Relaxed surfaces of HfTi2Ir5 (Amm2)

Miller indices refer to the conventional cell with roughly a = 4.1 Å, b = 7.3 Å, c = 8.2 Å. A slab's termination, or an adsorbate's site, needn't be the most stable one. Unless it was free, the lattice is the bulk crystal's, which may come from another functional.

A (111) slab (3 Hf, 15 Ir and 6 Ti atoms), relaxed in RPBE with the first 8 atoms held:
24
Lattice="5.5489 0 0 0.6398 6.8779 0 0 0 24.1704" pbc="T T F"
Ti 4.929 4.749 10.797
Ir 2.055 4.425 11.039
Ir 0.023 0.017 11.762
Ir 3.496 6.867 11.782
Ir 4.196 2.498 12.477
Hf 1.402 2.231 12.676
Ti 3.203 4.747 13.365
Ir 5.865 4.735 13.374
Ti 4.916 2.147 7.761
Ir 2.111 2.112 7.966
Ir 0.624 4.362 8.507
Ir 3.535 4.393 8.596
Hf 2.052 6.641 9.241
Ir 4.856 6.856 9.156
Ir 0.279 2.252 10.118
Ti 3.166 2.252 10.117
Ti 4.253 0.314 14.106
Ir 2.059 6.871 14.286
Ir 2.874 2.427 15.092
Ir 5.569 2.531 15.099
Ir 4.01 4.978 15.665
Hf 1.27 4.728 15.945
Ir 4.984 0.292 16.484
Ti 2.167 0.594 16.59

A (111) slab (3 Hf, 15 Ir and 6 Ti atoms), relaxed in RPBE with the first 15 atoms held:
24
Lattice="5.5489 0 0 0.6398 6.8779 0 0 0 24.1704" pbc="T T F"
Ti 2.167 0.594 6.331
Ir 4.984 0.292 6.436
Hf 1.27 4.728 6.975
Ir 4.01 4.978 7.255
Ir 2.874 2.427 7.828
Ir 5.569 2.531 7.822
Ir 2.059 6.871 8.635
Ti 4.253 0.314 8.814
Ir 5.865 4.735 9.547
Ti 3.203 4.747 9.555
Hf 1.402 2.231 10.244
Ir 4.196 2.498 10.444
Ir 3.496 6.867 11.138
Ir 0.023 0.017 11.158
Ir 2.055 4.425 11.882
Ti 4.91 4.732 12.17
Ir 0.274 2.248 12.808
Ti 3.157 2.243 12.805
Hf 2.047 6.631 13.681
Ir 4.851 6.855 13.775
Ir 3.526 4.385 14.344
Ir 0.621 4.351 14.431
Ir 2.108 2.098 14.959
Ti 4.909 2.141 15.167

A (111) slab with CO added as an adsorbate (1 C, 3 Hf, 15 Ir, 1 O and 6 Ti atoms), relaxed in RPBE with the first 14 atoms held:
26
Lattice="5.5489 0 0 0.6398 6.8779 0 0 0 24.1704" pbc="T T F"
Ti 4.916 2.147 6.511
Ir 2.111 2.112 6.716
Ir 0.624 4.362 7.257
Ir 3.535 4.393 7.346
Ir 4.856 6.856 7.906
Hf 2.052 6.641 7.991
Ir 0.279 2.252 8.868
Ti 3.166 2.252 8.867
Ti 4.929 4.749 9.547
Ir 2.055 4.425 9.789
Ir 0.023 0.017 10.512
Ir 3.496 6.867 10.532
Ir 4.196 2.498 11.227
Hf 1.402 2.231 11.426
Ti 3.204 4.717 12.11
Ir 5.95 4.708 12.159
Ti 4.257 0.284 12.815
Ir 1.372 0.036 13.088
Ir 2.747 2.533 13.863
Ir 5.467 2.539 13.935
Ir 4.193 4.917 14.443
Hf 1.38 4.776 14.782
Ir 4.083 0.564 15.269
Ti 1.301 1.051 15.403
C 3.464 6.044 15.9
O 2.273 6.068 16.495

A (111) slab with CO added as an adsorbate (1 C, 3 Hf, 15 Ir, 1 O and 6 Ti atoms), relaxed in RPBE with the first 14 atoms held:
26
Lattice="5.5489 0 0 0.6398 6.8779 0 0 0 24.1704" pbc="T T F"
Ti 4.916 2.147 6.511
Ir 2.111 2.112 6.716
Ir 0.624 4.362 7.257
Ir 3.535 4.393 7.346
Ir 4.856 6.856 7.906
Hf 2.052 6.641 7.991
Ir 0.279 2.252 8.868
Ti 3.166 2.252 8.867
Ti 4.929 4.749 9.547
Ir 2.055 4.425 9.789
Ir 0.023 0.017 10.512
Ir 3.496 6.867 10.532
Ir 4.196 2.498 11.227
Hf 1.402 2.231 11.426
Ti 3.222 4.746 12.101
Ir 5.96 4.711 12.15
Ti 4.258 0.312 12.814
Ir 1.403 0.002 13.107
Ir 2.888 2.395 13.848
Ir 5.588 2.473 13.814
Ir 4.085 4.969 14.368
Hf 1.36 4.643 14.718
Ir 5.32 0.203 15.406
Ti 2.409 0.523 15.363
C 4.858 0.153 17.209
O 4.596 0.112 18.354

A (111) slab (3 Hf, 15 Ir and 6 Ti atoms), relaxed in RPBE with the first 14 atoms held:
24
Lattice="5.5489 0 0 0.6398 6.8779 0 0 0 24.1704" pbc="T T F"
Ti 4.916 2.147 6.511
Ir 2.111 2.112 6.716
Ir 0.624 4.362 7.257
Ir 3.535 4.393 7.346
Ir 4.856 6.856 7.906
Hf 2.052 6.641 7.991
Ir 0.279 2.252 8.868
Ti 3.166 2.252 8.867
Ti 4.929 4.749 9.547
Ir 2.055 4.425 9.789
Ir 0.023 0.017 10.512
Ir 3.496 6.867 10.532
Ir 4.196 2.498 11.227
Hf 1.402 2.231 11.426
Ti 3.216 4.721 12.128
Ir 5.94 4.691 12.159
Ti 4.232 0.312 12.843
Ir 1.413 0.005 13.046
Ir 2.841 2.477 13.845
Ir 5.533 2.525 13.939
Ir 4.1 4.932 14.424
Hf 1.326 4.755 14.699
Ir 4.435 0.372 15.256
Ti 1.5 0.972 15.33
